Relaxed structures: R-3m As(0001) on P4/mbm V3B2(201)

11 cells of As(0001) on 3 of V3B2(201), with [41-50] along [1-1-2]; the film is strained by +4.4% and +0.4% in the plane and −4.8% along its normal. The learned potential PET-MAD placed the film on the substrate, for up to three pairs of terminations. DFT then relaxed up to 6 Å on each side of the interface, with the rest of the substrate held and the rest of the film rigid, and the same atoms of each slab alone.

The interface (As88B72V108), relaxed in r2SCAN+rVV10:
268
Lattice="5.6981 8.2782 0 -11.3961 8.2782 0 0 0 38.4" pbc="T T F"
B -5.025 6.328 6.985
B 0.673 6.328 6.985
B -9.219 10.467 6.984
B -3.521 10.467 6.984
B 2.177 10.467 6.984
B -5.025 14.607 6.985
V -3.935 4.426 7.188
V 1.763 4.426 7.188
V -10.308 8.565 7.188
V -4.61 8.565 7.188
V 1.088 8.565 7.188
V -3.935 12.704 7.188
V 0.043 2.614 7.338
V -8.592 6.752 7.338
V -2.894 6.752 7.338
V 2.804 6.752 7.338
V -5.655 10.892 7.338
V 0.043 10.892 7.338
B -2.208 3.069 7.691
V -6.66 5.003 7.735
V -0.962 5.003 7.735
B -6.34 7.209 7.692
B -0.642 7.209 7.692
V -7.587 9.141 7.734
V -1.889 9.141 7.734
V 3.809 9.141 7.734
B -7.906 11.347 7.691
B -2.208 11.347 7.691
V -6.66 13.281 7.735
B -6.34 15.487 7.692
B -5.077 4.132 8.991
B 0.62 4.132 8.991
B -9.167 8.27 8.991
B -3.469 8.27 8.991
B 2.229 8.27 8.991
B -5.077 12.41 8.991
V -4.688 6.385 9.188
V 1.01 6.385 9.188
V -9.558 10.525 9.187
V -3.86 10.525 9.187
V 1.838 10.525 9.187
V -4.688 14.663 9.188
V -0.002 0.453 9.4
V -2.846 4.592 9.4
V 2.852 4.592 9.4
V -5.7 8.731 9.4
V -0.002 8.731 9.4
V -2.846 12.87 9.4
V -1.024 2.784 9.711
V -7.523 6.923 9.711
V -1.825 6.923 9.711
V 3.873 6.923 9.711
V -6.722 11.062 9.711
V -1.024 11.062 9.711
B -6.333 5.014 9.898
B -0.635 5.014 9.898
B -7.913 9.154 9.898
B -2.215 9.154 9.898
B 3.483 9.154 9.898
B -6.333 13.292 9.898
B 0.627 1.96 11.038
B -3.475 6.099 11.038
B 2.223 6.099 11.038
B -5.071 10.239 11.038
B 0.627 10.239 11.038
B -3.475 14.377 11.038
V -4.683 4.186 11.212
V 1.015 4.186 11.212
V -9.562 8.325 11.211
V -3.864 8.325 11.211
V 1.834 8.325 11.211
V -4.683 12.464 11.212
V -2.846 2.399 11.5
V -5.7 6.537 11.499
V -0.002 6.537 11.499
V -8.544 10.677 11.5
V -2.846 10.677 11.5
V -5.7 14.816 11.499
V -1.832 4.745 11.786
V -6.715 8.884 11.786
V -1.017 8.884 11.786
V 4.681 8.884 11.786
V -7.53 13.024 11.786
V -1.832 13.024 11.786
B -0.632 2.83 11.948
B -7.915 6.969 11.948
B -2.217 6.969 11.948
B 3.481 6.969 11.948
B -6.33 11.108 11.948
B -0.632 11.108 11.948
B -3.482 3.925 13.105
B 2.217 3.923 13.102
B -10.762 8.058 13.101
B -5.058 8.061 13.112
B 0.624 8.058 13.104
B -3.48 12.195 13.099
V 1.012 2.007 13.264
V -3.858 6.149 13.272
V 1.83 6.147 13.272
V -4.685 10.283 13.268
V 1.006 10.286 13.256
V -3.863 14.425 13.265
V 2.846 8.49 13.543
V -5.693 4.359 13.552
V 0.001 4.365 13.559
V -8.544 8.497 13.552
V -2.847 8.488 13.573
V -5.697 12.632 13.561
V -1.832 2.573 13.834
V -7.532 10.847 13.849
V -6.704 6.71 13.854
V -1.017 6.709 13.878
V -1.839 10.841 13.854
V -6.71 14.986 13.855
B -0.633 0.653 13.997
B -2.218 4.797 14.023
B -6.321 8.931 14.016
B -0.636 8.927 14.026
B -7.916 13.075 14.015
B -2.214 13.067 14.004
B 2.215 10.017 15.111
B -5.051 5.883 15.182
B 0.637 5.884 15.195
B -9.187 10.02 15.169
B -3.481 10.014 15.172
B -5.059 14.158 15.181
V -3.868 3.966 15.322
V 1.828 3.965 15.324
V -10.396 8.102 15.33
V 1.018 8.096 15.323
V -3.87 12.236 15.32
V -4.672 8.099 15.357
V -0.006 2.168 15.606
V -8.541 6.299 15.601
V 2.854 6.309 15.65
V -0.002 10.45 15.626
V -2.839 6.291 15.685
V -5.695 10.437 15.653
V -1.014 4.525 15.923
V 3.868 8.641 15.868
V -7.537 8.658 15.888
V -1.83 8.65 15.945
V -6.707 12.807 15.892
V -1.008 12.799 15.869
B -2.233 2.63 16.026
B -6.308 6.762 16.089
B -0.623 6.762 16.128
B -7.928 10.897 16.065
B -2.218 10.89 16.081
B -6.313 15.034 16.106
B -9.168 7.826 17.113
B -5.08 3.692 17.242
B 0.643 3.693 17.196
B 2.205 7.83 17.228
V 1.868 10.042 17.236
B -3.488 7.81 17.279
B -5.063 11.947 17.264
V -4.697 5.891 17.419
V 1.014 5.928 17.426
V -9.541 10.061 17.4
V -3.831 10.053 17.353
V -4.686 14.193 17.415
V 2.857 4.178 17.68
V 0.013 8.352 17.718
V -2.821 12.459 17.658
V -1.077 2.308 17.831
V -2.847 4.076 17.798
V -11.366 8.303 17.768
V -5.679 8.274 17.832
V -7.496 6.475 17.901
V -6.783 10.596 17.916
V -1.754 6.466 18.046
V 3.938 6.478 18.003
B -7.852 8.67 18.004
B 3.449 8.716 17.968
V -1.07 10.634 18.002
B -6.349 12.763 18.023
B -0.682 12.826 18.005
B -0.593 4.538 18.062
B -2.249 8.672 18.154
As -9.314 7.891 19.289
As 1.085 10.791 19.407
As -3.334 11.046 19.609
As -5.837 6.314 19.688
As -8.726 11.086 19.653
As 0.306 1.728 19.815
As 0.493 7.112 19.772
As -3.237 13.669 19.805
As -1.222 3.837 19.861
As -3.699 5.02 19.927
As 2.421 5.505 19.855
As 3.895 8.271 19.918
As -5.818 13.704 19.866
As -2.484 8.306 20.209
As -6.125 9.759 20.229
As -1.38 10.389 20.833
As -1.393 6.341 21.105
As 1.73 8.9 21.088
As -4.76 7.994 21.245
As -5.221 11.749 21.373
As -8.197 9.384 21.467
As -5.725 15.484 21.66
As 3.529 7.051 23.257
As -7.518 11.537 23.309
As -2.874 2.542 23.389
As 0.239 4.832 23.43
As -3.396 6.332 23.435
As -7.023 7.84 23.407
As -0.257 8.526 23.413
As -10.634 9.35 23.422
As -3.885 10.09 23.399
As -0.805 12.345 23.401
As -4.526 13.894 23.392
As 1.626 3.073 24.658
As -2 4.578 24.658
As -5.626 6.083 24.658
As 1.108 6.836 24.658
As -9.252 7.588 24.658
As -2.518 8.341 24.658
As 4.216 9.093 24.658
As -6.144 9.846 24.658
As 0.59 10.599 24.658
As -3.036 12.104 24.658
As -6.662 13.609 24.658
As -0.616 2.817 26.815
As -4.242 4.322 26.815
As 2.492 5.075 26.815
As -7.868 5.828 26.815
As -1.134 6.58 26.815
As -4.76 8.085 26.815
As 1.974 8.838 26.815
As -8.386 9.59 26.815
As -1.652 10.343 26.815
As -5.278 11.848 26.815
As -5.796 15.611 26.815
As -2.855 2.576 28.057
As 0.254 4.834 28.057
As -3.373 6.339 28.057
As 3.361 7.092 28.057
As -6.999 7.844 28.057
As -0.264 8.597 28.057
As -10.625 9.349 28.057
As -3.891 10.102 28.057
As -7.517 11.607 28.057
As -0.782 12.36 28.057
As -4.409 13.865 28.057
As 1.667 3.116 30.243
As -1.959 4.621 30.243
As -5.585 6.127 30.243
As 1.149 6.879 30.243
As -9.211 7.632 30.243
As -2.477 8.384 30.243
As 4.257 9.137 30.243
As -6.103 9.889 30.243
As 0.631 10.642 30.243
As -2.995 12.147 30.243
As -6.621 13.652 30.243
As -0.569 2.877 31.501
As -4.196 4.382 31.501
As 2.538 5.135 31.501
As -7.822 5.887 31.501
As -1.087 6.64 31.501
As -4.714 8.145 31.501
As 2.02 8.897 31.501
As -8.34 9.65 31.501
As -1.606 10.402 31.501
As -5.232 11.908 31.501
As -5.75 15.67 31.501

The strained slab of R-3m As(0001) alone (As88), relaxed in r2SCAN+rVV10:
88
Lattice="5.6981 8.2782 0 -11.3961 8.2782 0 0 0 25.6" pbc="T T F"
As 1.647 2.971 6.991
As -1.979 4.476 6.991
As -5.605 5.981 6.991
As 1.129 6.734 6.99
As -9.231 7.486 6.991
As -2.497 8.239 6.99
As 4.237 8.991 6.991
As -6.123 9.744 6.991
As 0.611 10.496 6.99
As -3.015 12.001 6.99
As -6.641 13.507 6.991
As -0.595 2.73 8.262
As -4.221 4.235 8.262
As 2.513 4.988 8.261
As -7.847 5.74 8.261
As -1.113 6.493 8.262
As -4.739 7.998 8.261
As 1.994 8.751 8.262
As -8.365 9.504 8.261
As -1.631 10.256 8.262
As -5.257 11.761 8.261
As -5.775 15.524 8.262
As -2.789 2.518 10.483
As 0.319 4.776 10.483
As -3.307 6.281 10.483
As 3.427 7.033 10.483
As -6.933 7.786 10.483
As -0.199 8.539 10.483
As -10.559 9.291 10.483
As -3.825 10.044 10.483
As -7.451 11.549 10.483
As -0.717 12.301 10.483
As -4.343 13.806 10.483
As 1.702 3.033 11.726
As -1.924 4.538 11.726
As -5.55 6.043 11.726
As 1.184 6.796 11.726
As -9.176 7.549 11.726
As -2.442 8.301 11.726
As 4.292 9.054 11.726
As -6.068 9.806 11.726
As 0.666 10.559 11.726
As -2.96 12.064 11.726
As -6.586 13.569 11.726
As -0.54 2.778 13.883
As -4.166 4.283 13.883
As 2.568 5.035 13.883
As -7.792 5.788 13.883
As -1.058 6.54 13.883
As -4.684 8.046 13.883
As 2.05 8.798 13.883
As -8.31 9.551 13.883
As -1.576 10.303 13.883
As -5.202 11.808 13.883
As -5.72 15.571 13.883
As -2.779 2.537 15.125
As 0.329 4.794 15.125
As -3.297 6.299 15.125
As 3.437 7.052 15.125
As -6.923 7.805 15.125
As -0.189 8.557 15.125
As -10.549 9.31 15.125
As -3.815 10.062 15.125
As -7.441 11.567 15.125
As -0.707 12.32 15.125
As -4.333 13.825 15.125
As 1.743 3.077 17.311
As -1.883 4.582 17.311
As -5.509 6.087 17.311
As 1.225 6.839 17.311
As -9.135 7.592 17.311
As -2.401 8.344 17.311
As 4.333 9.097 17.311
As -6.027 9.85 17.311
As 0.707 10.602 17.311
As -2.919 12.107 17.311
As -6.545 13.612 17.311
As -0.494 2.837 18.568
As -4.12 4.342 18.568
As 2.614 5.095 18.568
As -7.746 5.847 18.568
As -1.012 6.6 18.568
As -4.638 8.105 18.568
As 2.096 8.858 18.568
As -8.264 9.61 18.568
As -1.53 10.363 18.568
As -5.156 11.868 18.568
As -5.674 15.631 18.568
